Relaxed structures: In(101) on La2SiO5(−101) (X1 oxyorthosilicate structure)

The metal film is strained to fit the substrate, and the learned potential PET-MAD placed it. DFT then relaxed the substrate's upper half and the film's two nearest planes, with the rest of the film rigid.

The substrate's slab alone (32 La, 80 O and 16 Si atoms), relaxed in r2SCAN+rVV10:
128
Lattice="-9.7047 7.4629 0 -9.7047 -7.4629 0 0 0 32.9298" pbc="T T F"
O -10.854 0.616 5.5
O -1.15 0.617 5.5
O -14.303 -3.569 5.761
O -14.304 3.894 5.761
O -7.136 -4.725 5.928
O -7.136 2.738 5.928
O -12.169 -1.864 6.047
O -2.465 -1.864 6.047
O -16.858 -0.92 6.165
O -7.154 -0.92 6.165
La -8.573 -6.558 6.425
La -12.216 -4.778 6.361
La -8.573 0.905 6.425
La -12.216 2.685 6.361
Si -11.403 -0.537 6.542
Si -1.699 -0.537 6.542
Si -15.403 3.066 6.633
Si -5.698 3.067 6.633
La -14.547 -1.312 6.825
La -4.842 -1.312 6.825
La -8.412 -2.763 6.858
La -8.412 4.7 6.858
O -9.968 -4.585 7.126
O -9.968 2.878 7.126
O -14.626 1.775 7.206
O -4.922 1.775 7.206
O -10.046 -0.945 7.402
O -10.046 6.517 7.402
O -12.476 0.322 7.454
O -2.771 0.322 7.454
O -6.142 -3.252 7.765
O -6.142 4.211 7.765
O -12.368 -4.26 8.635
O -12.368 3.203 8.635
O -8.469 -6.477 8.927
O -15.762 -0.319 8.937
O -6.057 -0.319 8.937
O -8.469 0.986 8.927
O -13.64 -1.86 9.116
O -3.936 -1.86 9.116
O -8.627 -2.799 9.195
O -8.627 4.664 9.195
La -13.679 1.092 9.443
La -3.975 1.091 9.443
La -10.063 -4.665 9.576
La -10.063 2.798 9.576
Si -12.899 -3.145 9.734
Si -12.899 4.317 9.734
Si -16.83 0.577 9.789
Si -7.126 0.577 9.789
La -9.979 -0.925 9.946
La -9.979 6.537 9.946
La -16.055 -2.574 10.086
La -6.351 -2.574 10.086
O -11.371 0.945 10.34
O -1.666 0.945 10.34
O -16.083 1.868 10.385
O -6.379 1.868 10.385
O -13.946 -4.008 10.637
O -11.535 -2.76 10.556
O -13.946 3.455 10.637
O -11.535 4.703 10.556
O -17.392 -0.508 10.896
O -7.688 -0.508 10.896
O -13.78 0.488 11.831
O -4.104 0.463 11.822
O -7.571 -3.48 12.087
O -7.571 4.011 12.096
O -9.98 -4.727 12.156
O -9.983 2.777 12.184
O -15.14 -1.857 12.333
O -5.433 -1.898 12.345
O -10.147 -0.963 12.372
O -10.142 6.519 12.384
La -15.149 2.572 12.633
La -5.474 2.559 12.632
La -11.511 0.917 12.788
La -1.846 0.92 12.765
Si -14.37 -0.583 12.933
Si -4.689 -0.602 12.936
Si -8.617 -4.351 12.983
Si -8.621 3.163 13.009
La -11.453 -2.813 13.142
La -11.451 4.668 13.155
La -17.539 -1.068 13.266
La -7.844 -1.128 13.286
O -12.911 -4.673 13.51
O -12.865 2.79 13.54
O -7.87 -5.638 13.591
O -7.89 1.872 13.626
O -13.038 -1.004 13.805
O -3.354 -1.006 13.811
O -15.434 0.325 13.781
O -5.766 0.301 13.771
O -9.155 -3.246 14.085
O -9.143 4.285 14.106
O -5.688 3.266 14.947
O -5.644 -4.244 14.954
O -9.06 -0.386 15.235
O -18.74 -0.281 15.297
O -1.783 0.953 15.292
O -11.45 0.927 15.356
O -6.901 -1.837 15.516
O -16.586 -1.737 15.517
O -11.562 -2.914 15.581
O -11.527 4.602 15.622
La -13.128 -4.701 15.849
La -16.625 1.27 15.891
La -7.001 1.317 15.901
La -13.074 2.752 15.876
Si -6.096 -3.105 16.091
Si -6.127 4.411 16.079
Si -10.131 -6.867 16.169
Si -10.096 0.453 16.195
La -12.933 -0.93 16.303
La -3.251 -0.895 16.303
La -9.313 -2.808 16.372
La -9.3 4.879 16.377
O -9.401 -5.508 16.634
O -14.349 0.907 16.554
O -4.675 0.91 16.557
O -9.287 1.732 16.741
O -4.66 -2.752 16.783
O -14.396 -2.742 16.794
O -7.246 3.6 16.939
O -7.157 -3.961 16.977
O -10.662 -0.705 17.218
O -0.964 -0.539 17.233

The strained film alone (56 In atoms), relaxed in r2SCAN+rVV10:
56
Lattice="-9.7047 7.4629 0 -9.7047 -7.4629 0 0 0 32.9298" pbc="T T F"
In -6.213 -4.275 19.522
In -9.56 -4.201 19.59
In -12.959 -3.503 19.579
In -3.732 -2.152 19.563
In -7.485 -1.2 19.592
In -10.815 -1.005 19.601
In -14.306 -0.312 19.588
In -17.635 0.209 19.596
In -1.83 0.671 19.618
In -8.838 1.878 19.619
In -12.155 2.163 19.59
In -6.619 4.379 19.613
In -10.075 5.066 19.565
In -5.136 1.133 19.669
In -9.167 -2.207 22.137
In -14.184 1.736 22.084
In -7.825 -5.359 22.194
In -11.385 -4.775 22.166
In -5.745 -2.534 22.165
In -12.726 -1.566 22.167
In -16.103 -1.092 22.176
In -3.603 -0.069 22.187
In -7.193 0.651 22.161
In -10.598 0.98 22.186
In -5.038 3.168 22.174
In -8.548 3.781 22.181
In -11.925 4.218 22.161
In -9.901 6.971 22.175
In -9.683 -5.995 24.64
In -7.603 -3.329 24.64
In -11.069 -2.796 24.64
In -14.535 -2.263 24.64
In -2.058 -1.197 24.64
In -5.524 -0.664 24.64
In -8.99 -0.131 24.64
In -12.456 0.402 24.64
In -15.922 0.935 24.64
In -3.444 2.001 24.64
In -6.91 2.534 24.64
In -10.376 3.067 24.64
In -13.842 3.6 24.64
In -8.297 5.733 24.64
In -6.143 -4.452 27.34
In -9.609 -3.919 27.34
In -13.075 -3.386 27.34
In -4.064 -1.787 27.34
In -7.529 -1.254 27.34
In -10.995 -0.721 27.34
In -14.461 -0.188 27.34
In -17.927 0.345 27.34
In -1.984 0.878 27.34
In -5.45 1.411 27.34
In -8.916 1.944 27.34
In -12.382 2.477 27.34
In -6.836 4.61 27.34
In -10.302 5.143 27.34

The substrate's slab alone (32 La, 80 O and 16 Si atoms), relaxed in r2SCAN+rVV10:
128
Lattice="-9.7047 7.4629 0 -9.7047 -7.4629 0 0 0 32.9298" pbc="T T F"
O -10.854 0.616 5.5
O -1.15 0.617 5.5
O -14.303 -3.569 5.761
O -14.304 3.894 5.761
O -7.136 -4.725 5.928
O -7.136 2.738 5.928
O -12.169 -1.864 6.047
O -2.465 -1.864 6.047
O -16.858 -0.92 6.165
O -7.154 -0.92 6.165
La -8.573 -6.558 6.425
La -12.216 -4.778 6.361
La -8.573 0.905 6.425
La -12.216 2.685 6.361
Si -11.403 -0.537 6.542
Si -1.699 -0.537 6.542
Si -15.403 3.066 6.633
Si -5.698 3.067 6.633
La -14.547 -1.312 6.825
La -4.842 -1.312 6.825
La -8.412 -2.763 6.858
La -8.412 4.7 6.858
O -9.968 -4.585 7.126
O -9.968 2.878 7.126
O -14.626 1.775 7.206
O -4.922 1.775 7.206
O -10.046 -0.945 7.402
O -10.046 6.517 7.402
O -12.476 0.322 7.454
O -2.771 0.322 7.454
O -6.142 -3.252 7.765
O -6.142 4.211 7.765
O -12.368 -4.26 8.635
O -12.368 3.203 8.635
O -8.469 -6.477 8.927
O -15.762 -0.319 8.937
O -6.057 -0.319 8.937
O -8.469 0.986 8.927
O -13.64 -1.86 9.116
O -3.936 -1.86 9.116
O -8.627 -2.799 9.195
O -8.627 4.664 9.195
La -13.679 1.092 9.443
La -3.975 1.091 9.443
La -10.063 -4.665 9.576
La -10.063 2.798 9.576
Si -12.899 -3.145 9.734
Si -12.899 4.317 9.734
Si -16.83 0.577 9.789
Si -7.126 0.577 9.789
La -9.979 -0.925 9.946
La -9.979 6.537 9.946
La -16.055 -2.574 10.086
La -6.351 -2.574 10.086
O -11.371 0.945 10.34
O -1.666 0.945 10.34
O -16.083 1.868 10.385
O -6.379 1.868 10.385
O -13.946 -4.008 10.637
O -11.535 -2.76 10.556
O -13.946 3.455 10.637
O -11.535 4.703 10.556
O -17.392 -0.508 10.896
O -7.688 -0.508 10.896
O -13.794 0.476 11.825
O -4.089 0.476 11.825
O -7.572 -3.466 12.092
O -7.572 3.997 12.092
O -9.983 -4.706 12.17
O -9.983 2.757 12.17
O -15.14 -1.877 12.337
O -5.435 -1.877 12.337
O -10.145 -0.953 12.378
O -10.145 6.51 12.378
La -15.164 2.565 12.633
La -5.459 2.565 12.633
La -11.531 0.919 12.777
La -1.827 0.919 12.777
Si -14.383 -0.591 12.933
Si -4.678 -0.591 12.933
Si -8.62 -4.325 12.997
Si -8.62 3.138 12.997
La -11.453 -2.803 13.149
La -11.453 4.66 13.149
La -17.542 -1.097 13.277
La -7.837 -1.097 13.277
O -12.889 -4.671 13.524
O -12.889 2.791 13.524
O -7.882 -5.614 13.611
O -7.882 1.849 13.611
O -13.049 -1.005 13.808
O -3.345 -1.005 13.808
O -15.453 0.315 13.773
O -5.749 0.316 13.773
O -9.149 -3.211 14.097
O -9.149 4.252 14.097
O -5.667 -4.219 14.95
O -5.667 3.244 14.95
O -18.752 -0.341 15.27
O -9.047 -0.341 15.27
O -11.472 0.939 15.321
O -1.767 0.939 15.321
O -16.592 -1.782 15.511
O -6.887 -1.782 15.511
O -11.543 -2.887 15.602
O -11.543 4.575 15.602
La -13.104 -4.707 15.861
La -16.675 1.304 15.894
La -6.971 1.304 15.894
La -13.104 2.756 15.861
Si -6.112 -3.075 16.082
Si -6.112 4.388 16.082
Si -10.115 -6.938 16.181
Si -10.115 0.525 16.181
La -12.947 -0.91 16.301
La -3.242 -0.91 16.301
La -9.305 -2.694 16.372
La -9.305 4.769 16.372
O -14.366 0.915 16.554
O -4.661 0.915 16.554
O -9.342 -5.615 16.677
O -9.342 1.847 16.677
O -14.38 -2.748 16.789
O -4.676 -2.748 16.789
O -7.208 -3.906 16.953
O -7.208 3.557 16.953
O -10.67 -0.621 17.226
O -0.965 -0.621 17.226

The strained film alone (56 In atoms), relaxed in r2SCAN+rVV10:
56
Lattice="-9.7047 7.4629 0 -9.7047 -7.4629 0 0 0 32.9298" pbc="T T F"
In -6.645 -4.53 19.763
In -10.111 -3.997 19.763
In -13.577 -3.464 19.763
In -4.566 -1.864 19.763
In -8.032 -1.331 19.763
In -11.497 -0.798 19.763
In -14.963 -0.265 19.763
In -18.43 0.268 19.763
In -2.486 0.801 19.763
In -5.952 1.334 19.763
In -9.418 1.867 19.763
In -12.884 2.4 19.763
In -7.338 4.532 19.763
In -10.804 5.065 19.763
In -8.596 -5.225 22.335
In -12.062 -4.692 22.335
In -6.517 -2.56 22.335
In -9.983 -2.027 22.335
In -13.449 -1.494 22.335
In -16.915 -0.96 22.335
In -0.971 -0.427 22.335
In -4.437 0.106 22.335
In -7.903 0.639 22.335
In -11.369 1.172 22.335
In -14.835 1.705 22.335
In -5.824 3.304 22.335
In -9.29 3.837 22.335
In -12.756 4.37 22.335
In -10.488 -5.859 24.799
In -4.942 -3.727 24.799
In -8.408 -3.194 24.799
In -11.874 -2.661 24.799
In -15.34 -2.128 24.799
In -2.863 -1.062 24.799
In -6.329 -0.529 24.799
In -9.794 0.004 24.799
In -13.261 0.537 24.799
In -16.726 1.071 24.799
In -4.249 2.137 24.799
In -7.715 2.67 24.799
In -11.181 3.203 24.799
In -9.101 5.868 24.799
In -6.948 -4.317 27.498
In -10.414 -3.784 27.498
In -13.88 -3.251 27.498
In -4.868 -1.652 27.498
In -8.334 -1.119 27.498
In -11.8 -0.586 27.498
In -15.266 -0.052 27.498
In -18.732 0.481 27.498
In -2.789 1.014 27.498
In -6.255 1.547 27.498
In -9.721 2.08 27.498
In -13.186 2.613 27.498
In -7.641 4.745 27.498
In -11.107 5.278 27.498
